Relaxed point defects in Zr3Ti2Si3 (P63/mcm)

Each is one defect in a periodic cell, named by the atoms that it adds and removes. Nearby atoms may have rearranged, and its site needn't be the most stable one. Unless it was free, the lattice is the bulk crystal's, which may come from another functional.

One Zr vacancy (Si18Ti12Zr17), relaxed in PBEsol:
47
Lattice="7.7365 0 -5.2696 -3.8682 6.7 -5.2696 3.8682 6.7 5.2696" pbc="T T T"
Si 6.191 2.677 -6.567
Zr 4.84 5.055 -6.593
Si -0.76 6.7 -6.64
Zr 1.932 6.7 -6.57
Zr 4.84 8.345 -6.593
Si 6.191 10.723 -6.567
Ti 0.003 4.489 -5.28
Ti 0.003 8.911 -5.28
Zr 6.783 1.63 -3.951
Si 5.421 4.009 -3.967
Zr 2.899 5.028 -3.956
Si 8.504 6.7 -3.985
Zr 2.899 8.372 -3.956
Si 5.421 9.391 -3.967
Zr 6.783 11.77 -3.951
Si 1.532 2.681 -3.935
Si 0.759 6.7 -3.947
Zr 5.798 6.7 -3.918
Si 1.532 10.719 -3.935
Ti 3.871 2.239 -2.641
Ti 7.746 4.447 -2.636
Ti -0.003 4.492 -2.615
Ti -0.003 8.908 -2.615
Ti 7.746 8.953 -2.636
Ti 3.871 11.161 -2.641
Zr 0.955 1.643 -1.304
Si 6.201 2.661 -1.323
Si 2.324 4.015 -1.333
Zr 4.838 5.007 -1.318
Zr 1.955 6.7 -1.329
Si 6.944 6.7 -1.316
Zr 9.652 6.7 -1.33
Zr 4.838 8.393 -1.318
Si 2.324 9.385 -1.333
Si 6.201 10.739 -1.323
Zr 0.955 11.757 -1.304
Si -0.741 6.7 -1.242
Ti 0.019 4.433 0.013
Ti 7.729 4.467 -0.004
Ti 7.729 8.933 -0.004
Ti 0.019 8.967 0.013
Si 1.574 2.613 1.324
Zr 2.887 5.013 1.32
Zr 5.776 6.7 1.288
Si 8.486 6.7 1.339
Zr 2.887 8.387 1.32
Si 1.574 10.787 1.324

One Ti vacancy (Si18Ti11Zr18), relaxed in PBEsol:
47
Lattice="7.7365 0 -5.2696 -3.8682 6.7 -5.2696 3.8682 6.7 5.2696" pbc="T T T"
Si 6.17 2.66 -6.6
Zr 4.838 5.016 -6.58
Si -0.782 6.696 -6.58
Zr 1.939 6.7 -6.588
Zr 4.838 8.384 -6.589
Si 6.187 10.733 -6.598
Ti 3.868 2.233 -5.27
Ti 0 4.467 -5.258
Zr 6.763 1.681 -3.959
Zr 2.895 5.018 -3.951
Zr -1.924 6.698 -3.951
Zr 5.811 6.702 -3.959
Zr 2.904 8.371 -3.951
Si 5.408 9.375 -3.959
Si 1.547 10.729 -3.959
Zr 6.772 11.73 -3.951
Si 1.535 2.675 -3.941
Si 5.388 4.014 -3.939
Si 0.784 6.691 -3.941
Si 8.518 6.727 -3.939
Ti 7.736 4.467 -2.753
Ti 3.868 2.224 -2.635
Ti 0.008 8.938 -2.635
Ti 7.728 8.938 -2.635
Ti 3.868 11.167 -2.635
Ti 0 4.467 -2.517
Zr 0.974 1.681 -1.31
Si 6.202 2.675 -1.329
Si 2.348 4.014 -1.33
Zr 4.842 5.018 -1.319
Si -0.782 6.727 -1.33
Zr 1.925 6.702 -1.31
Si 6.953 6.691 -1.329
Zr 9.661 6.698 -1.319
Zr 4.832 8.371 -1.318
Si 2.328 9.375 -1.311
Si 6.19 10.729 -1.311
Zr 0.965 11.73 -1.318
Ti 3.869 2.233 0
Ti 7.736 4.467 -0.011
Ti 0 8.934 0
Si 1.566 2.66 1.33
Zr 2.899 5.016 1.31
Zr 5.797 6.7 1.318
Si 8.518 6.696 1.311
Zr 2.898 8.384 1.319
Si 1.55 10.733 1.329

One Si vacancy (Si17Ti12Zr18), relaxed in PBEsol:
47
Lattice="7.7365 0 -5.2696 -3.8682 6.7 -5.2696 3.8682 6.7 5.2696" pbc="T T T"
Si 6.189 2.671 -6.579
Zr 4.829 5.038 -6.592
Si -0.78 6.7 -6.614
Zr 1.905 6.7 -6.612
Zr 4.829 8.362 -6.592
Si 6.189 10.729 -6.579
Ti 7.735 4.445 -5.257
Ti 7.735 8.955 -5.257
Si 1.53 2.684 -3.953
Si 5.391 4.018 -3.957
Zr 2.869 5.05 -3.952
Zr 5.801 6.7 -3.961
Zr 2.869 8.35 -3.952
Si 5.391 9.382 -3.957
Si 1.53 10.716 -3.953
Zr 6.783 1.657 -3.948
Zr -1.66 6.7 -3.945
Si 8.505 6.7 -3.935
Zr 6.783 11.743 -3.948
Ti 3.856 2.246 -2.646
Ti 0.008 4.459 -2.598
Ti 7.732 4.452 -2.638
Ti 0.008 8.941 -2.598
Ti 7.732 8.948 -2.638
Ti 3.856 11.154 -2.646
Zr 0.963 1.667 -1.308
Si 6.188 2.659 -1.32
Si 2.322 4.033 -1.322
Zr 4.831 5.024 -1.325
Si -0.776 6.7 -1.281
Zr 1.913 6.7 -1.285
Si 6.945 6.7 -1.328
Zr 9.658 6.7 -1.324
Zr 4.831 8.376 -1.325
Si 2.322 9.367 -1.322
Si 6.188 10.741 -1.32
Zr 0.963 11.733 -1.308
Ti 3.878 2.242 -0.031
Ti 7.721 4.461 -0.005
Ti 7.721 8.939 -0.005
Ti 3.878 11.158 -0.031
Si 1.57 2.639 1.32
Zr 2.89 5.024 1.313
Zr 5.807 6.7 1.318
Si 8.514 6.7 1.295
Zr 2.89 8.376 1.313
Si 1.57 10.761 1.32
